Relaxed structures from a DFT study of Mg on Al's site next to a vacancy of N in AlN (P63mc)

They can include metastable forms, forms that only their symmetry keeps from distorting, and reference structures, such as a clean host or a free molecule. Many lattices were held, and may come from another functional. Learned potentials proposed many of the starting structures, and made any amorphous part.

A supercell with the defect (79 Al, 1 Mg and 79 N atoms, charge +2), relaxed in r2SCAN:
159
Lattice="-12.4285 0 0 6.2142 -5.3817 9.9579 -1.5536 13.4542 0" pbc="T T T"
Al -12.42 1.803 0
Al -9.314 1.805 0.018
Al -6.224 1.788 0.003
Al -10.863 4.486 0.013
Al -7.786 4.475 0.02
Al -12.42 7.171 0.011
Al -6.25 7.17 0.005
Al -10.822 9.869 -0.001
Mg -4.852 9.985 0.044
Al -9.31 12.553 0.001
Al -3.12 12.6 0.006
Al -3.116 6.765 0.136
Al -1.207 10.082 0.138
N -10.881 -0.907 1.89
N -7.767 -0.906 1.898
N -4.652 -0.899 1.896
N -1.551 -0.89 1.902
N -9.322 1.799 1.941
N -6.21 1.791 1.901
N -3.108 1.8 1.895
N -0.002 1.796 1.897
N -10.868 4.484 1.935
N -7.778 4.478 1.943
N -4.659 4.496 1.89
N -1.557 4.497 1.887
N -9.323 7.183 1.895
N -6.213 7.174 1.901
N -3.105 7.176 1.903
N -0.005 7.181 1.898
N -10.883 9.864 1.892
N -7.76 9.862 1.894
N -1.553 9.866 1.905
N -4.638 9.856 2.009
Al -10.889 0.89 2.481
Al -7.753 0.883 2.481
Al -4.655 0.892 2.489
Al -1.56 0.903 2.49
Al -9.325 3.587 2.529
Al -6.205 3.578 2.483
Al -3.109 3.585 2.488
Al -0.01 3.582 2.481
Al -10.869 6.293 2.482
Al -7.771 6.294 2.481
Al -4.695 6.274 2.524
Al -1.526 6.271 2.522
Al -9.312 8.977 2.49
Al -6.21 8.969 2.512
Al -3.115 8.975 2.528
Al 0.024 8.955 2.525
Al -10.871 11.661 2.492
Al -7.757 11.656 2.485
Al -4.655 11.665 2.513
Al -1.569 11.695 2.524
N -9.323 -1.791 4.39
N -6.206 -1.796 4.387
N -3.104 -1.784 4.407
N -0.008 -1.799 4.401
N -7.749 0.88 4.38
N -4.657 0.896 4.389
N -1.559 0.896 4.386
N 1.533 0.875 4.376
N -6.191 3.583 4.38
N -3.11 3.586 4.383
N -0.025 3.584 4.375
N -7.761 6.306 4.377
N -4.657 6.282 4.403
N -1.555 6.281 4.395
N 1.545 6.31 4.376
N -9.322 8.983 4.384
N -6.215 8.972 4.407
N -3.09 8.959 4.409
N -0.002 8.982 4.398
N -9.328 3.591 4.552
Al -9.324 1.695 4.914
Al -7.687 4.537 4.915
Al 1.461 4.542 4.929
Al -7.756 -0.916 4.976
Al -4.657 -0.896 4.985
Al -1.561 -0.891 4.994
Al 1.546 -0.915 4.987
Al -6.201 1.786 4.973
Al -3.108 1.79 4.98
Al -0.015 1.786 4.971
Al -4.645 4.484 4.984
Al -1.573 4.484 4.981
Al -9.32 7.197 4.97
Al -6.207 7.195 4.992
Al -3.103 7.177 5.006
Al -0.011 7.195 4.99
Al -7.765 9.871 4.984
Al -4.655 9.872 4.976
Al -1.555 9.867 5.005
Al 1.559 9.872 4.987
N 3.103 1.766 6.848
Al 3.098 3.592 6.751
N -7.748 4.502 6.849
N -6.212 -3.583 6.882
N -3.102 -3.585 6.88
N -0.004 -3.586 6.893
N 3.108 -3.586 6.882
N -7.766 -0.898 6.88
N -4.66 -0.893 6.885
N -1.556 -0.896 6.887
N 1.549 -0.901 6.886
N -6.218 1.797 6.88
N -3.108 1.793 6.881
N -0.002 1.783 6.861
N -4.664 4.484 6.88
N -1.564 4.489 6.865
N 1.522 4.507 6.863
N -9.312 7.185 6.859
N -6.213 7.178 6.889
N -3.108 7.174 6.895
N -0.009 7.186 6.871
Al -7.762 0.892 7.443
Al 1.536 0.892 7.445
Al -6.21 3.585 7.446
Al -7.774 6.297 7.447
Al -6.205 -1.794 7.464
Al -3.108 -1.794 7.473
Al -0.013 -1.796 7.473
Al 3.107 -1.796 7.463
Al -4.657 0.894 7.47
Al -1.558 0.891 7.474
Al -3.106 3.585 7.461
Al -0.029 3.57 7.463
Al -4.659 6.279 7.469
Al -1.55 6.278 7.472
Al 1.555 6.319 7.465
Al -6.208 8.982 7.463
Al -3.111 8.971 7.479
Al -0.002 8.976 7.475
Al 3.111 8.979 7.469
N -0.102 3.508 9.313
N 1.57 6.419 9.315
N -4.651 -4.462 9.371
N -1.562 -4.488 9.384
N 1.544 -4.455 9.369
N 4.677 -4.453 9.367
N -6.193 -1.789 9.37
N -3.111 -1.795 9.382
N -0.026 -1.8 9.377
N 3.106 -1.779 9.369
N -4.669 0.898 9.378
N -1.567 0.869 9.379
N 1.533 0.882 9.354
N 4.67 0.891 9.353
N -6.21 3.584 9.355
N -3.117 3.576 9.358
N -7.765 6.308 9.355
N -4.666 6.274 9.373
N -1.544 6.273 9.371
Al -1.567 4.469 9.949
Al 3.108 -3.586 9.955
Al 1.519 -0.951 9.954
Al 4.689 -0.948 9.951
Al -3.106 1.788 9.954
Al -6.18 7.231 9.953
Al 0.002 7.211 9.951
